Relaxed structures from a DFT study of the aqueous equilibrium [Cu(H2O)6]²⁺ + HS⁻ ⇌ [Cu(HS)(H2O)4]⁺ + 2 H2O; ligand, in any protonation state: sulfide

They can include metastable forms and fragments. Learned potentials proposed many of the starting structures.

A dissolved species (1 Cu, 9 H, 4 O and 1 S atoms, charge +1, doublet), relaxed in B3LYP-D4 in a continuum of water:
15
pbc="F F F"
Cu 0.249 0.349 -0.383
S 2.203 1.412 0.174
O 1.285 -1.114 -1.386
O -0.93 1.95 0.133
O -0.325 -0.841 1.476
O -1.43 -0.369 -1.375
H 1.908 1.557 1.483
H 0.831 -1.974 -1.415
H 2.145 -1.285 -0.967
H -0.405 2.686 0.491
H -1.58 1.734 0.824
H 0.407 -0.936 2.107
H -0.59 -1.751 1.269
H -1.494 -1.336 -1.443
H -2.275 -0.082 -0.99

A dissolved species (1 Cu, 11 H, 5 O and 1 S atoms, charge +1, doublet), relaxed in B3LYP-D4 in a continuum of water:
18
pbc="F F F"
Cu -0.126 -0.13 -0.088
S 0.302 -2.3 -0.731
O -0.15 0.552 -2.076
O -2.482 -0.345 -0.168
O 2.102 0.619 0.212
O -0.21 -0.656 1.95
O -0.563 1.834 0.453
H 1.646 -2.222 -0.641
H 0.285 -0.108 -2.642
H 0.351 1.375 -2.201
H -2.791 -1.081 0.383
H -2.784 -0.57 -1.063
H 2.576 0.661 -0.634
H 2.596 -0.035 0.732
H 0.088 -1.578 2.028
H 0.402 -0.139 2.502
H -1.377 1.902 0.978
H 0.135 2.221 1.005

A dissolved species (1 Cu, 7 H, 3 O and 1 S atoms, charge +1, doublet), relaxed in B3LYP-D4 in a continuum of water:
12
pbc="F F F"
Cu -0.25 -0.151 -0.075
S -2.052 -1.276 0.706
O 0.283 -1.776 -1.17
O 1.411 0.772 -0.833
O -0.735 1.635 0.719
H 0.215 -2.631 -0.71
H 1.646 1.64 -0.465
H -1.516 1.67 1.297
H 2.232 0.252 -0.829
H 1.173 -1.761 -1.565
H -2.391 -0.434 1.705
H -0.017 2.061 1.22

A dissolved species (1 Cu, 9 H, 4 O and 1 S atoms, charge +1, doublet), relaxed in B3LYP-D4 in a continuum of water:
15
pbc="F F F"
Cu -0.478 0.332 0.043
S -1.539 0.865 -1.928
O -1.684 -1.302 0.322
O 0.052 0.111 2.038
O 1.416 -0.767 -0.586
O 0.422 2.171 0.142
H 0.895 0.527 2.283
H -1.212 -2.103 0.611
H 1.428 -1.043 -1.516
H 1.383 2.126 0.285
H -0.557 0.385 -2.719
H 0.119 -0.808 2.344
H 0.303 2.625 -0.711
H 1.559 -1.587 -0.085
H -2.105 -1.533 -0.524

A dissolved species with 12 outer waters (1 Cu, 35 H, 17 O and 1 S atoms, charge +1, doublet), relaxed in B3LYP-D4 in a continuum of water:
54
pbc="F F F"
Cu -0.35 0.347 -0.369
S -0.247 -1.604 -1.645
O 0.016 1.89 -2.103
O -2.346 0.466 -0.599
O 1.546 0.234 0.291
O -1.536 -1.916 2.953
O -0.551 1.872 1.017
H 1.043 -1.917 -1.413
H 0.721 1.545 -2.687
H 0.349 2.714 -1.676
H -2.811 0.046 0.17
H -2.712 0.073 -1.436
H 2.227 0.19 -0.43
H 1.672 -0.604 0.811
H -1.189 -2.535 2.271
H -0.73 -1.492 3.319
H -1.467 2.043 1.367
H 0.033 1.791 1.822
O 1.587 0.212 -3.681
H 1.695 0.138 -4.642
H 0.927 -0.467 -3.427
O -3.274 -0.294 -3
H -2.816 -1.045 -3.406
H -2.878 0.512 -3.421
O 3.942 -2.439 -0.313
H 3.831 -3.196 -0.909
H 3.778 -1.646 -0.873
O -2.143 2.046 -3.785
H -1.794 2.142 -4.684
H -1.349 2.054 -3.196
O 0.51 3.992 -0.421
H 0.14 3.332 0.21
H 1.418 4.146 -0.121
O 1.975 -2.124 1.569
H 1.225 -2.72 1.346
H 2.711 -2.355 0.949
O -3.022 2.249 2.045
H -3.275 1.295 2.058
H -2.979 2.516 2.976
O -3.395 -0.439 1.712
H -2.714 -0.981 2.201
H -4.236 -0.912 1.795
O 0.966 -0.898 3.788
H 1.487 -1.357 3.089
H 1.314 -1.219 4.634
O 0.923 1.765 3.246
H 1.83 2.064 3.083
H 1.006 0.81 3.495
O 3.402 -0.048 -1.656
H 2.88 0.044 -2.489
H 4.117 0.605 -1.712
O -0.391 -3.471 0.967
H -0.521 -4.42 0.815
H -0.546 -3.033 0.099

A dissolved species with 12 outer waters (1 Cu, 33 H, 16 O and 1 S atoms, charge +1, doublet), relaxed in B3LYP-D4 in a continuum of water:
51
pbc="F F F"
Cu 0.389 0.334 -1.916
S 2.224 1.757 -1.684
O 1.622 -1.179 -2.531
O -0.988 1.805 -1.721
O 0.069 -0.533 0.206
O -1.189 -0.805 -2.636
H 1.877 2.227 -0.469
H 1.156 -2.054 -2.495
H 2.41 -1.255 -1.947
H -0.631 2.735 -1.724
H -1.459 1.685 -0.855
H 0.878 -0.574 0.764
H -0.235 -1.473 0.154
H -0.957 -1.761 -2.663
H -2 -0.746 -2.07
O 0.384 4.777 0.882
H 0.615 3.935 1.336
H 1.126 5.373 1.064
O -3.334 -3.03 0.556
H -3.667 -2.81 1.44
H -3.434 -2.2 0.031
O -0.041 -3.282 -2.373
H -0.066 -4.147 -2.808
H -0.245 -3.422 -1.41
O -3.365 -0.718 -0.968
H -3.086 -0.007 -0.339
H -4.202 -0.42 -1.356
O -1.817 2.589 2.874
H -2.044 2.125 3.694
H -0.838 2.526 2.805
O 1.264 -3.508 2.175
H 1.697 -2.628 2.073
H 0.989 -3.548 3.103
O 3.707 -0.869 -0.723
H 4.649 -1.016 -0.903
H 3.53 0.077 -0.95
O 0.032 4.3 -1.783
H 0.178 4.515 -0.826
H 0.908 4.021 -2.101
O -0.628 -3.178 0.216
H -0.066 -3.413 0.992
H -1.579 -3.215 0.48
O -2.076 1.038 0.618
H -2.098 1.589 1.436
H -1.274 0.462 0.687
O 0.881 2.379 2.227
H 1.018 1.57 1.706
H 1.611 2.397 2.865
O 2.364 -1.005 1.647
H 2.749 -0.439 2.333
H 2.994 -0.98 0.886
